Relaxed structures from a DFT study of one Sb atom on free-standing pristine graphene

They can include metastable forms and reference structures, such as a clean host or a free molecule. Learned potentials proposed many of the starting structures, and made any amorphous part.

A slab (C72Sb, net moment 1 μB), relaxed in r2SCAN+rVV10:
73
Lattice="14.7285 0 0 -7.3642 12.7552 0 0 0 14" pbc="T T F"
C 9.817 5.668 5.643
C -2.456 7.085 5.643
C 7.361 7.085 5.65
C 9.818 7.086 5.637
C -3.684 7.795 5.637
C 8.589 7.796 5.643
C -3.684 9.213 5.644
C 3.684 0.706 5.702
C 6.137 0.708 5.673
C 8.589 0.709 5.685
C 4.909 1.417 5.685
C 7.361 1.418 5.673
C 9.814 1.42 5.701
C 4.907 2.832 5.691
C 7.36 2.834 5.667
C 9.815 2.835 5.684
C 12.266 2.832 5.746
C -1.224 3.548 5.746
C 3.676 3.541 5.713
C 6.133 3.542 5.671
C 8.587 3.545 5.664
C 11.042 3.543 5.687
C -1.227 4.962 5.687
C 1.225 4.964 5.699
C 3.678 4.96 5.69
C 6.134 4.959 5.665
C 8.588 4.959 5.65
C 11.043 4.961 5.657
C -2.456 5.671 5.657
C -0.001 5.672 5.683
C 2.454 5.67 5.684
C 4.905 5.668 5.671
C 7.36 5.668 5.651
C -0.001 7.089 5.663
C 2.454 7.087 5.671
C 4.907 7.084 5.666
C -1.227 7.796 5.65
C 1.227 7.797 5.666
C 3.68 7.794 5.671
C 6.135 7.791 5.662
C -1.226 9.213 5.652
C 1.228 9.213 5.671
C 3.68 9.211 5.684
C 6.135 9.209 5.682
C 8.59 9.21 5.657
C -4.91 9.92 5.658
C -2.455 9.922 5.651
C 0 9.922 5.665
C 2.455 9.921 5.69
C 4.908 9.917 5.699
C 7.361 9.919 5.686
C -4.909 11.338 5.688
C -2.454 11.336 5.664
C 0 11.339 5.672
C 2.457 11.34 5.713
C 7.357 11.333 5.746
C -6.132 12.049 5.747
C -3.681 12.046 5.685
C -1.227 12.047 5.668
C 1.226 12.049 5.691
C 1.243 0.698 5.816
C 11.04 0.713 5.753
C 2.458 1.413 5.753
C 12.254 1.428 5.816
C 2.454 2.835 5.755
C -0.001 2.855 5.814
C 1.224 3.549 5.75
C 4.91 11.332 5.75
C 3.68 12.047 5.755
C 6.135 12.026 5.814
C 13.484 0.7 5.989
C 0.013 1.426 5.987
Sb 14.106 1.059 8.363

A slab (C72Sb, net moment 1 μB), relaxed in r2SCAN+rVV10:
73
Lattice="14.7285 0 0 -7.3642 12.7552 0 0 0 14" pbc="T T F"
C 1.226 0.709 5.188
C 3.681 0.709 5.207
C 6.136 0.709 5.217
C 8.59 0.709 5.216
C 11.045 0.709 5.204
C 13.5 0.709 5.187
C -0.001 1.418 5.188
C 2.454 1.418 5.201
C 4.908 1.417 5.215
C 7.363 1.417 5.218
C 9.818 1.417 5.211
C 12.272 1.418 5.197
C -0.001 2.835 5.198
C 2.454 2.835 5.208
C 4.908 2.835 5.217
C 7.363 2.835 5.218
C 9.818 2.835 5.211
C 12.273 2.835 5.202
C -1.229 3.543 5.202
C 1.226 3.543 5.206
C 3.681 3.543 5.216
C 6.136 3.543 5.219
C 8.59 3.543 5.215
C 11.045 3.543 5.208
C -1.228 4.96 5.208
C 1.226 4.96 5.213
C 3.681 4.96 5.218
C 6.136 4.961 5.219
C 8.59 4.96 5.214
C 11.045 4.96 5.209
C -2.456 5.669 5.209
C -0.001 5.669 5.212
C 2.453 5.669 5.217
C 4.908 5.669 5.219
C 7.363 5.669 5.215
C 9.818 5.669 5.211
C -2.456 7.086 5.211
C -0.001 7.086 5.215
C 2.454 7.086 5.218
C 4.908 7.086 5.217
C 7.363 7.086 5.211
C 9.818 7.086 5.209
C -3.683 7.795 5.209
C -1.229 7.795 5.214
C 1.226 7.795 5.218
C 3.681 7.795 5.217
C 6.136 7.795 5.212
C 8.59 7.795 5.207
C -3.683 9.212 5.207
C -1.228 9.212 5.215
C 1.226 9.212 5.218
C 3.681 9.212 5.214
C 6.136 9.212 5.205
C 8.591 9.212 5.201
C -4.911 9.921 5.202
C -2.456 9.921 5.211
C -0.001 9.921 5.217
C 2.453 9.921 5.215
C 4.908 9.921 5.206
C 7.363 9.921 5.197
C -4.911 11.338 5.197
C -2.456 11.338 5.212
C -0.001 11.338 5.218
C 2.454 11.338 5.213
C 4.908 11.338 5.199
C 7.363 11.338 5.187
C -6.138 12.047 5.187
C -3.683 12.047 5.205
C -1.229 12.047 5.216
C 1.226 12.047 5.216
C 3.681 12.047 5.206
C 6.135 12.047 5.187
Sb 7.36 12.745 8.813

A slab (C72Sb, net moment 1 μB), relaxed in r2SCAN+rVV10:
73
Lattice="14.7285 0 0 -7.3642 12.7552 0 0 0 14" pbc="T T F"
C 1.227 0.714 5.239
C 13.5 0.714 5.238
C -0.001 1.423 5.235
C 2.454 1.422 5.247
C 12.272 1.422 5.246
C -0.001 2.84 5.24
C -1.228 3.549 5.248
C 1.227 3.549 5.248
C 7.364 11.343 5.246
C -6.138 12.052 5.244
C 6.136 12.052 5.244
C 3.681 0.714 5.254
C 6.136 0.714 5.262
C 8.591 0.714 5.262
C 11.045 0.714 5.254
C 4.909 1.422 5.259
C 7.363 1.422 5.263
C 9.818 1.422 5.259
C 2.454 2.84 5.251
C 4.909 2.84 5.26
C 7.363 2.84 5.263
C 9.818 2.84 5.26
C 12.273 2.84 5.25
C 3.681 3.548 5.258
C 6.136 3.548 5.263
C 8.591 3.548 5.263
C 11.045 3.548 5.258
C -1.228 4.966 5.255
C 1.227 4.966 5.255
C 3.681 4.965 5.26
C 6.136 4.965 5.263
C 8.591 4.965 5.263
C 11.046 4.965 5.26
C -2.456 5.674 5.259
C -0.001 5.674 5.257
C 2.454 5.674 5.259
C 4.909 5.674 5.262
C 7.363 5.674 5.264
C 9.818 5.674 5.263
C -2.455 7.091 5.262
C -0.001 7.091 5.261
C 2.454 7.091 5.262
C 4.909 7.091 5.262
C 7.364 7.091 5.262
C 9.818 7.091 5.263
C -3.683 7.8 5.262
C -1.228 7.8 5.262
C 1.226 7.8 5.262
C 3.681 7.8 5.262
C 6.136 7.8 5.261
C 8.591 7.8 5.261
C -3.683 9.217 5.261
C -1.228 9.217 5.263
C 1.227 9.217 5.263
C 3.681 9.217 5.261
C 6.136 9.217 5.258
C 8.591 9.217 5.258
C -4.91 9.926 5.257
C -2.456 9.926 5.262
C -0.001 9.926 5.263
C 2.454 9.926 5.261
C 4.909 9.926 5.257
C 7.363 9.926 5.254
C -4.91 11.343 5.252
C -2.455 11.343 5.261
C -0.001 11.343 5.263
C 2.454 11.343 5.26
C 4.909 11.343 5.252
C -3.683 12.052 5.256
C -1.228 12.052 5.262
C 1.226 12.052 5.262
C 3.681 12.052 5.255
Sb -0.032 1.05 8.765

A slab (C72Sb, net moment 1 μB), relaxed in r2SCAN+rVV10:
73
Lattice="14.7285 0 0 -7.3642 12.7552 0 0 0 14" pbc="T T F"
C 9.827 7.06 5.514
C -3.666 7.774 5.514
C 9.813 5.646 5.596
C -2.433 7.079 5.597
C 8.595 7.757 5.56
C -3.653 9.188 5.558
C 8.611 9.165 5.622
C -4.881 9.879 5.619
C 8.584 4.932 5.702
C 11.042 4.957 5.696
C 7.35 5.633 5.732
C -2.451 5.67 5.697
C 7.358 7.05 5.675
C -1.201 7.786 5.704
C -1.191 9.205 5.731
C -2.423 9.906 5.671
C 6.134 7.753 5.817
C -2.419 11.318 5.811
C 7.351 2.81 5.943
C 8.582 3.52 5.855
C 6.125 4.927 5.9
C 4.91 7.047 5.929
C 0.023 7.082 5.859
C 1.253 7.793 5.948
C 6.149 9.168 5.936
C 7.39 9.843 5.863
C 0.033 9.913 5.899
C -4.857 11.275 5.856
C -3.652 12.013 5.929
C -1.195 12.026 5.922
C 6.142 0.686 5.996
C 7.369 1.397 6.005
C 9.809 2.831 5.996
C 6.116 3.509 5.983
C 11.02 3.568 5.952
C -1.237 4.995 5.955
C 4.898 5.627 5.979
C 0.006 5.675 6.002
C 2.469 7.071 6.012
C 3.697 7.778 6.004
C 1.265 9.212 5.986
C 0.04 11.326 5.975
C 8.607 0.696 6.105
C 4.904 1.384 6.095
C 4.888 2.8 6.139
C 3.668 4.919 6.143
C 2.457 5.649 6.111
C 3.712 9.199 6.101
C 2.493 9.921 6.142
C 1.269 12.037 6.139
C 3.679 0.663 6.174
C 9.826 1.414 6.21
C 1.224 4.952 6.217
C 4.949 9.899 6.18
C 3.645 3.494 6.284
C 7.436 11.181 6.287
C 2.513 11.344 6.283
C -6.038 11.905 6.284
C 12.206 2.939 6.374
C -1.286 3.654 6.377
C 11.027 0.742 6.584
C 2.455 1.321 6.568
C 2.419 2.791 6.567
C 1.206 3.576 6.591
C 4.991 11.289 6.572
C 3.735 12.055 6.565
C 1.371 0.439 6.818
C 6.296 11.788 6.819
C 12.108 1.627 6.925
C -0.102 3.083 6.933
C 13.096 1.475 7.879
C -0.465 2.15 7.887
Sb -0.063 0.122 8.486

A slab (C72Sb, net moment 1 μB), relaxed in r2SCAN+rVV10:
73
Lattice="14.7285 0 0 -7.3642 12.7552 0 0 0 14" pbc="T T F"
Sb -1.106 2.136 5.187
C 1.234 0.692 8.804
C 3.689 0.692 8.793
C 6.143 0.692 8.79
C 8.598 0.692 8.792
C 11.053 0.692 8.802
C 13.508 0.692 8.812
C 0.007 1.401 8.813
C 2.461 1.401 8.798
C 4.916 1.401 8.791
C 7.371 1.401 8.79
C 9.825 1.401 8.797
C 12.28 1.401 8.811
C 0.007 2.818 8.813
C 2.461 2.818 8.798
C 4.916 2.818 8.79
C 7.371 2.818 8.79
C 9.825 2.818 8.797
C 12.28 2.818 8.812
C -1.221 3.527 8.812
C 1.234 3.527 8.804
C 3.688 3.527 8.793
C 6.143 3.527 8.79
C 8.598 3.527 8.793
C 11.053 3.527 8.803
C -1.221 4.944 8.804
C 1.234 4.944 8.798
C 3.689 4.944 8.791
C 6.143 4.944 8.789
C 8.598 4.944 8.792
C 11.053 4.944 8.798
C -2.448 5.652 8.798
C 0.006 5.652 8.798
C 2.461 5.652 8.793
C 4.916 5.653 8.789
C 7.371 5.653 8.79
C 9.825 5.653 8.794
C -2.448 7.07 8.794
C 0.006 7.07 8.793
C 2.461 7.07 8.79
C 4.916 7.07 8.789
C 7.371 7.07 8.79
C 9.826 7.07 8.792
C -3.676 7.778 8.792
C -1.221 7.778 8.792
C 1.234 7.778 8.791
C 3.688 7.778 8.789
C 6.143 7.778 8.79
C 8.598 7.778 8.791
C -3.676 9.196 8.791
C -1.221 9.196 8.79
C 1.234 9.196 8.79
C 3.689 9.196 8.79
C 6.143 9.196 8.792
C 8.598 9.196 8.792
C -4.903 9.904 8.792
C -2.448 9.904 8.79
C 0.006 9.904 8.79
C 2.461 9.904 8.79
C 4.916 9.904 8.793
C 7.371 9.904 8.793
C -4.903 11.321 8.794
C -2.448 11.321 8.79
C 0.007 11.321 8.79
C 2.461 11.321 8.792
C 4.916 11.321 8.797
C 7.371 11.321 8.798
C -6.131 12.03 8.799
C -3.676 12.03 8.792
C -1.221 12.03 8.79
C 1.234 12.03 8.791
C 3.688 12.03 8.797
C 6.143 12.03 8.803

A slab (C72), relaxed in r2SCAN+rVV10:
72
Lattice="14.7285 0 0 -7.3642 12.7552 0 0 0 14" pbc="T T F"
C 1.226 0.709 13.956
C 3.681 0.709 13.975
C 6.136 0.709 13.985
C 8.59 0.709 13.983
C 11.045 0.709 13.971
C 13.5 0.709 13.954
C -0.001 1.418 13.955
C 2.454 1.418 13.968
C 4.908 1.417 13.982
C 7.363 1.417 13.986
C 9.818 1.417 13.978
C 12.272 1.418 13.964
C -0.001 2.835 13.965
C 2.454 2.835 13.975
C 4.908 2.835 13.985
C 7.363 2.835 13.985
C 9.818 2.835 13.979
C 12.273 2.835 13.969
C -1.229 3.543 13.969
C 1.226 3.543 13.973
C 3.681 3.543 13.983
C 6.136 3.543 13.986
C 8.59 3.543 13.982
C 11.045 3.543 13.975
C -1.228 4.96 13.975
C 1.226 4.96 13.98
C 3.681 4.96 13.986
C 6.136 4.961 13.986
C 8.59 4.96 13.981
C 11.045 4.96 13.976
C -2.456 5.669 13.976
C -0.001 5.669 13.979
C 2.453 5.669 13.985
C 4.908 5.669 13.986
C 7.363 5.669 13.983
C 9.818 5.669 13.978
C -2.456 7.086 13.978
C -0.001 7.086 13.982
C 2.454 7.086 13.986
C 4.908 7.086 13.984
C 7.363 7.086 13.979
C 9.818 7.086 13.976
C -3.683 7.795 13.976
C -1.229 7.795 13.981
C 1.226 7.795 13.985
C 3.681 7.795 13.984
C 6.136 7.795 13.979
C 8.59 7.795 13.975
C -3.683 9.212 13.975
C -1.228 9.212 13.982
C 1.226 9.212 13.985
C 3.681 9.212 13.981
C 6.136 9.212 13.972
C 8.591 9.212 13.969
C -4.911 9.921 13.969
C -2.456 9.921 13.978
C -0.001 9.921 13.984
C 2.453 9.921 13.983
C 4.908 9.921 13.973
C 7.363 9.921 13.964
C -4.911 11.338 13.964
C -2.456 11.338 13.979
C -0.001 11.338 13.985
C 2.454 11.338 13.98
C 4.908 11.338 13.966
C 7.363 11.338 13.954
C -6.138 12.047 13.954
C -3.683 12.047 13.973
C -1.229 12.047 13.984
C 1.226 12.047 13.984
C 3.681 12.047 13.973
C 6.135 12.047 13.954
